Relaxed structures: Fm-3m Ca(111) on P63/mmc BaAgSb(10-10)

10 cells of Ca(111) on 3 of BaAgSb(10-10), with [2-31] along [1-21-3]; the film is strained by +3.3% and −3.1% in the plane and +0.0% along its normal. The learned potential PET-MAD placed the film on the substrate, for up to three pairs of terminations. DFT then relaxed up to 6 Å on each side of the interface, with the rest of the substrate held and the rest of the film rigid, and the same atoms of each slab alone.

The interface (Ag36Ba36Ca40Sb36), relaxed in r2SCAN+rVV10:
148
Lattice="4.8441 9.2083 0 -9.6881 9.2083 0 0 0 50.4" pbc="T T F"
Ag -2.42 6.901 6.797
Ag 2.424 6.901 6.797
Ag -2.42 16.109 6.797
Sb -4.842 6.899 7.859
Sb 0.002 6.899 7.859
Sb -4.842 16.107 7.859
Ba -2.421 4.609 9.348
Ba 2.423 4.609 9.348
Ba -7.262 9.203 9.345
Ba -2.418 9.203 9.345
Ba 2.426 9.203 9.345
Ba -2.421 13.817 9.348
Sb 0.003 2.301 10.598
Sb -4.841 11.509 10.598
Sb 0.003 11.509 10.598
Ag -4.843 6.907 10.661
Ag 0.001 6.907 10.661
Ag -4.843 16.116 10.661
Ag -2.417 2.301 12.082
Sb -7.266 6.906 12.061
Sb -2.422 6.906 12.061
Sb 2.422 6.906 12.061
Ag -7.261 11.51 12.082
Ag -2.417 11.51 12.082
Ba 0 0 13.465
Ba -4.844 4.604 13.465
Ba 0 4.604 13.465
Ba -4.844 9.208 13.465
Ba 0 9.208 13.465
Ba -4.844 13.812 13.465
Sb -2.422 2.302 14.863
Ag -7.266 6.906 14.863
Ag -2.422 6.906 14.863
Ag 2.422 6.906 14.863
Sb -7.266 11.51 14.863
Sb -2.422 11.51 14.863
Ag 0 2.302 16.262
Sb -4.844 6.906 16.262
Sb 0 6.906 16.262
Ag -4.844 11.51 16.262
Ag 0 11.51 16.262
Sb -4.844 16.115 16.262
Ba -2.422 4.604 17.66
Ba 2.422 4.604 17.66
Ba -7.266 9.208 17.66
Ba -2.422 9.208 17.66
Ba 2.422 9.208 17.66
Ba -2.422 13.812 17.66
Sb 0 2.302 19.058
Ag -4.844 6.906 19.058
Ag 0 6.906 19.058
Sb -4.844 11.51 19.058
Sb 0 11.51 19.058
Ag -4.844 16.115 19.058
Ag -2.422 2.302 20.457
Sb -7.266 6.906 20.457
Sb -2.422 6.906 20.457
Sb 2.422 6.906 20.457
Ag -7.266 11.51 20.457
Ag -2.422 11.51 20.457
Ba 0 0 21.855
Ba -4.844 4.604 21.855
Ba 0 4.604 21.855
Ba -4.844 9.208 21.855
Ba 0 9.208 21.855
Ba -4.844 13.812 21.855
Sb -2.422 2.302 23.253
Ag -7.266 6.906 23.253
Ag -2.422 6.906 23.253
Ag 2.422 6.906 23.253
Sb -7.266 11.51 23.253
Sb -2.422 11.51 23.253
Ag 0 2.302 24.652
Sb -4.844 6.906 24.652
Sb 0 6.906 24.652
Ag -4.844 11.51 24.652
Ag 0 11.51 24.652
Sb -4.844 16.115 24.652
Ba -2.422 4.604 26.05
Ba 2.422 4.604 26.05
Ba -7.266 9.208 26.05
Ba -2.422 9.208 26.05
Ba 2.422 9.208 26.05
Ba -2.422 13.812 26.05
Ag -4.849 6.948 27.431
Ag 0.013 6.903 27.449
Sb -0.011 11.462 27.431
Ag -4.853 16.112 27.446
Sb 0.008 2.294 27.453
Sb -4.832 11.515 27.479
Ag -2.422 2.308 28.799
Sb -7.294 6.932 28.879
Sb -2.418 6.927 28.895
Sb 2.444 6.886 28.902
Ag -2.419 11.447 28.89
Ag -7.257 11.519 28.851
Ba -0.037 13.844 29.995
Ba 0.016 4.625 30.198
Ba -4.88 9.148 30.209
Ba 0.043 9.159 30.18
Ba 4.811 9.198 30.238
Ba -4.779 13.802 30.282
Sb -2.542 2.464 31.578
Sb -7.362 11.538 31.641
Sb -2.274 11.362 31.722
Ag -4.835 11.118 32.982
Ag -0.419 13.549 33.131
Ag 0.361 4.139 33.591
Ca -2.418 5.137 33.603
Ca 0.268 10.941 33.928
Ca -1.003 1.549 34.044
Ca -6.548 13.509 34.037
Ca -2.811 9.114 34.065
Ca -5.819 6.925 34.16
Ca 0.902 7.18 34.171
Ca -7.176 10.184 34.449
Ca -2.984 12.951 34.427
Ca -4.734 16.497 34.445
Ca 0.059 3.885 36.773
Ca -4.108 4.636 36.955
Ca -1.183 7.469 37.284
Ca 1.868 10.152 37.306
Ca 2.834 6.542 37.449
Ca -4.94 8.486 37.395
Ca -5.718 12.152 37.377
Ca -8.854 9.422 37.518
Ca -1.932 11.129 37.474
Ca -2.968 15.002 37.484
Ca -2.196 3.226 40.526
Ca 0.711 5.988 40.526
Ca -3.165 6.909 40.526
Ca -7.04 7.83 40.526
Ca 3.617 8.751 40.526
Ca -0.258 9.671 40.526
Ca -4.133 10.592 40.526
Ca -8.009 11.513 40.526
Ca -1.227 13.355 40.526
Ca -5.102 14.276 40.526
Ca -0.406 1.724 43.624
Ca -1.375 5.407 43.624
Ca -5.25 6.328 43.624
Ca 1.532 8.17 43.624
Ca -2.344 9.091 43.624
Ca -6.219 10.011 43.624
Ca 0.563 11.853 43.624
Ca -3.312 12.774 43.624
Ca -7.188 13.695 43.624
Ca -4.281 16.457 43.624

The strained slab of Fm-3m Ca(111) alone (Ca40), relaxed in r2SCAN+rVV10:
40
Lattice="4.8441 9.2083 0 -9.6881 9.2083 0 0 0 22.4" pbc="T T F"
Ca -0.898 1.654 6.503
Ca 2.01 4.418 6.502
Ca -1.865 5.337 6.505
Ca -5.743 6.255 6.501
Ca 1.043 8.1 6.502
Ca -2.834 9.019 6.5
Ca -6.711 9.937 6.501
Ca 0.072 11.78 6.505
Ca -3.8 12.7 6.509
Ca -4.774 16.383 6.501
Ca -0.077 3.812 9.614
Ca -3.952 4.735 9.615
Ca 2.829 6.574 9.612
Ca -1.044 7.497 9.613
Ca -4.919 8.418 9.614
Ca -8.798 9.336 9.613
Ca 1.861 10.258 9.614
Ca -2.016 11.178 9.615
Ca -5.892 12.099 9.616
Ca -2.982 14.864 9.615
Ca -2.16 3.21 12.801
Ca 0.747 5.972 12.801
Ca -3.128 6.893 12.801
Ca -7.004 7.814 12.801
Ca 3.653 8.735 12.801
Ca -0.222 9.655 12.801
Ca -4.097 10.576 12.801
Ca -7.972 11.497 12.801
Ca -1.191 13.339 12.801
Ca -5.066 14.26 12.801
Ca -0.37 1.708 15.9
Ca -1.339 5.391 15.9
Ca -5.214 6.312 15.9
Ca 1.568 8.154 15.9
Ca -2.307 9.075 15.9
Ca -6.183 9.995 15.9
Ca 0.599 11.837 15.9
Ca -3.276 12.758 15.9
Ca -7.151 13.679 15.9
Ca -4.245 16.441 15.9
